Relaxed structures: Pnma Sr3GeO(010) on P2/c ScTaO4(010)

1 cell of Sr3GeO(010) on 2 of ScTaO4(010), with [100] along [101]; the film is strained by +1.6% and −4.9% in the plane and +1.0% along its normal. The learned potential PET-MAD placed the film on the substrate, for up to three pairs of terminations. DFT then relaxed up to 6 Å on each side of the interface, with the rest of the substrate held and the rest of the film rigid, and the same atoms of each slab alone.

The interface (10 Ge, 74 O, 16 Sc, 30 Sr and 16 Ta atoms), relaxed in r2SCAN+rVV10:
146
Lattice="-4.6735 5.1068 0 -4.9332 -5.1068 0 0 0 61.44" pbc="T T F"
O -3.641 -2.82 6.593
O -6.046 0.28 6.594
O -1.242 0.28 6.594
O -3.511 2.287 6.593
Sc -4.843 -1.269 7.203
Sc -4.713 3.837 7.203
Ta -7.182 1.281 7.681
Ta -2.379 1.281 7.681
O -6.194 -2.278 8.214
O -8.296 -0.264 8.218
O -3.493 -0.264 8.218
O -6.064 2.829 8.214
O -3.544 -2.838 9.365
O -6.137 0.292 9.367
O -1.334 0.292 9.367
O -3.414 2.269 9.365
Ta -7.237 -1.275 9.826
Ta -2.434 -1.275 9.826
Sc -4.9 -3.831 10.585
Sc -4.771 1.276 10.585
O -5.994 -2.083 10.982
O -8.484 -0.47 10.983
O -3.68 -0.47 10.983
O -5.865 3.024 10.982
O -3.746 -3.035 12.259
O -5.926 0.482 12.259
O -1.123 0.482 12.259
O -3.616 2.072 12.259
Sc -4.836 -1.277 12.614
Sc -4.706 3.83 12.614
Ta -7.173 1.277 13.439
Ta -2.369 1.277 13.439
O -6.214 -2.226 13.848
O -8.261 -0.328 13.848
O -3.458 -0.328 13.848
O -6.084 2.881 13.848
O -3.523 -2.881 15.045
O -6.149 0.328 15.045
O -1.346 0.328 15.045
O -3.393 2.226 15.045
Ta -7.238 -1.277 15.453
Ta -2.434 -1.277 15.453
Sc -4.901 -3.83 16.278
Sc -4.771 1.277 16.278
O -5.991 -2.072 16.633
O -8.484 -0.482 16.633
O -3.681 -0.482 16.633
O -5.861 3.035 16.633
O -3.746 -3.035 17.934
O -5.926 0.482 17.934
O -1.123 0.482 17.934
O -3.616 2.072 17.934
Sc -4.836 -1.277 18.29
Sc -4.706 3.83 18.29
Ta -7.173 1.277 19.114
Ta -2.369 1.277 19.114
O -6.214 -2.226 19.523
O -8.261 -0.328 19.523
O -3.458 -0.328 19.523
O -6.084 2.881 19.523
O -3.523 -2.881 20.72
O -6.149 0.328 20.72
O -1.346 0.328 20.72
O -3.393 2.226 20.72
Ta -7.238 -1.277 21.129
Ta -2.434 -1.277 21.129
Sc -4.901 -3.83 21.953
Sc -4.771 1.277 21.953
O -5.991 -2.072 22.309
O -8.484 -0.482 22.309
O -3.681 -0.482 22.309
O -5.861 3.035 22.309
O -3.719 -3.081 23.628
O -5.921 0.425 23.609
O -1.153 0.501 23.558
O -3.649 2.113 23.588
Sc -4.814 -1.316 23.948
Sc -4.724 3.873 23.995
Ta -2.421 1.279 24.738
Ta -7.126 1.234 24.793
O -3.468 -0.326 25.137
O -6.218 -2.24 25.177
O -6.051 2.815 25.152
O -8.323 -0.266 25.343
O -1.295 0.267 26.214
O -3.482 -2.851 26.392
O -3.387 2.197 26.412
O -6.104 0.226 26.476
Ta -2.419 -1.253 26.795
Ta -7.093 -1.438 26.906
Sc -4.714 -4.12 27.217
Sc -4.795 1.29 27.687
O -5.835 3.117 27.923
O -6.029 -2.566 27.971
O -3.409 -0.25 27.968
O -8.279 -0.522 28.078
O -4.544 1.476 29.62
Sr -2.279 1.2 29.934
Sr -4.641 3.74 30.108
Sr -5.119 0.719 31.887
Sr -4.345 -3.407 32.202
Ge -7.231 -1.46 32.242
Ge -2.288 -1.137 32.247
Sr -2.259 1.311 34.299
Sr -4.702 3.727 34.404
O -4.739 -3.843 34.672
O -4.658 1.189 34.748
Sr -4.554 -1.317 35.014
Sr -7.035 1.013 35.051
Sr -5.096 -4.12 37.239
Ge -7.033 -1.374 37.24
Ge -2.236 -1.436 37.241
Sr -4.375 1.533 37.24
Sr -7.058 0.943 39.449
Sr -4.456 -1.316 39.511
O -4.784 -3.868 39.783
O -4.655 1.24 39.782
Sr -2.25 1.54 40.116
Sr -4.861 3.799 40.052
Sr -4.465 -3.615 42.325
Ge -7.208 -1.252 42.325
Ge -2.401 -1.188 42.324
Sr -4.926 0.944 42.324
Sr -2.249 1.543 44.536
Sr -4.86 3.8 44.595
O -4.785 -3.867 44.867
O -4.653 1.24 44.867
Sr -4.452 -1.318 45.137
Sr -7.056 0.943 45.199
Sr -5.096 -4.12 47.408
Ge -7.033 -1.374 47.409
Ge -2.236 -1.436 47.41
Sr -4.375 1.533 47.409
Sr -4.455 -1.299 49.638
Sr -7.052 0.892 49.607
O -4.677 1.203 49.884
O -4.756 -3.82 49.981
Sr -4.861 3.732 50.269
Sr -2.28 1.479 50.361
Ge -2.386 -1.059 52.423
Sr -4.303 -3.478 52.451
Ge -7.399 -1.337 52.463
Sr -5.121 0.642 52.817
Sr -2.305 1.46 54.603
Sr -4.911 3.682 54.589
O -4.455 1.57 54.853

The strained slab of Pnma Sr3GeO(010) alone (10 Ge, 10 O and 30 Sr atoms), relaxed in r2SCAN+rVV10:
50
Lattice="-4.6735 5.1068 0 -4.9332 -5.1068 0 0 0 38.4" pbc="T T F"
O -4.404 1.52 6.659
Sr -2.252 1.439 6.929
Sr -4.884 3.629 6.94
Sr -5.079 0.624 8.719
Sr -4.291 -3.517 9.111
Ge -7.346 -1.407 9.087
Ge -2.336 -1.108 9.11
Sr -2.252 1.389 11.174
Sr -4.794 3.683 11.283
O -4.725 -3.868 11.543
O -4.641 1.164 11.648
Sr -4.465 -1.339 11.9
Sr -7.02 0.893 11.938
Sr -5.07 -4.159 14.117
Ge -2.209 -1.475 14.119
Ge -7.007 -1.413 14.118
Sr -4.349 1.494 14.118
Sr -7.032 0.904 16.328
Sr -4.429 -1.355 16.389
O -4.758 -3.907 16.661
O -4.628 1.201 16.66
Sr -4.835 3.76 16.93
Sr -2.223 1.501 16.994
Sr -4.439 -3.654 19.203
Ge -7.182 -1.291 19.203
Ge -2.374 -1.227 19.203
Sr -4.9 0.905 19.202
Sr -2.223 1.503 21.414
Sr -4.833 3.761 21.473
O -4.759 -3.906 21.745
O -4.626 1.201 21.745
Sr -4.425 -1.357 22.015
Sr -7.03 0.904 22.077
Sr -5.07 -4.159 24.287
Ge -2.209 -1.475 24.288
Ge -7.007 -1.413 24.287
Sr -4.349 1.494 24.287
Sr -4.428 -1.338 26.516
Sr -7.026 0.852 26.486
O -4.651 1.164 26.762
O -4.729 -3.859 26.859
Sr -4.835 3.693 27.147
Sr -2.253 1.44 27.239
Sr -4.276 -3.517 29.329
Ge -7.373 -1.376 29.341
Ge -2.359 -1.098 29.301
Sr -5.094 0.603 29.696
Sr -2.279 1.421 31.481
Sr -4.885 3.642 31.467
O -4.429 1.531 31.731
